Relaxed structures: Fm-3m Ag(100) on Pmn21 Te2SO7(010)

10 cells of Ag(100) on 2 of Te2SO7(010), with [021] along [100]; the film is strained by +0.7% and −3.3% in the plane and +1.8% along its normal. The learned potential PET-MAD placed the film on the substrate, for up to three pairs of terminations. DFT then relaxed up to 6 Å on each side of the interface, with the rest of the substrate held and the rest of the film rigid, and the same atoms of each slab alone.

The strained slab of Fm-3m Ag(100) alone (Ag60), relaxed in r2SCAN+rVV10:
60
Lattice="0 8.8242 0 -9.1958 0 0 0 0 24" pbc="T T F"
Ag -0.454 0.437 6.783
Ag -6.891 1.32 6.783
Ag -4.132 2.202 6.783
Ag -1.374 3.084 6.783
Ag -7.811 3.967 6.783
Ag -5.052 4.849 6.783
Ag -2.293 5.732 6.783
Ag -8.73 6.614 6.783
Ag -5.971 7.497 6.783
Ag -3.213 8.379 6.783
Ag -5.051 0.437 8.829
Ag -2.293 1.319 8.829
Ag -8.73 2.202 8.829
Ag -5.971 3.084 8.829
Ag -3.212 3.967 8.829
Ag -0.454 4.849 8.829
Ag -6.891 5.731 8.829
Ag -4.132 6.614 8.829
Ag -1.373 7.496 8.829
Ag -7.81 8.379 8.829
Ag -0.453 0.437 10.934
Ag -6.89 1.319 10.934
Ag -4.131 2.202 10.934
Ag -1.373 3.084 10.934
Ag -7.81 3.967 10.934
Ag -5.051 4.849 10.934
Ag -2.292 5.731 10.934
Ag -8.729 6.614 10.934
Ag -5.971 7.496 10.934
Ag -3.212 8.379 10.934
Ag -5.05 0.437 13.041
Ag -2.292 1.32 13.041
Ag -8.729 2.202 13.041
Ag -5.97 3.084 13.041
Ag -3.211 3.967 13.041
Ag -0.452 4.849 13.041
Ag -6.889 5.732 13.041
Ag -4.131 6.614 13.041
Ag -1.372 7.497 13.041
Ag -7.809 8.379 13.041
Ag -0.454 0.433 15.125
Ag -6.891 1.316 15.125
Ag -4.133 2.198 15.125
Ag -1.374 3.081 15.125
Ag -7.811 3.963 15.125
Ag -5.052 4.846 15.125
Ag -2.294 5.728 15.125
Ag -8.731 6.61 15.125
Ag -5.972 7.493 15.125
Ag -3.213 8.375 15.125
Ag -5.054 0.435 17.173
Ag -2.295 1.317 17.173
Ag -8.732 2.2 17.173
Ag -5.973 3.082 17.173
Ag -3.215 3.964 17.173
Ag -0.456 4.847 17.173
Ag -6.893 5.729 17.173
Ag -4.134 6.612 17.173
Ag -1.376 7.494 17.173
Ag -7.813 8.376 17.173
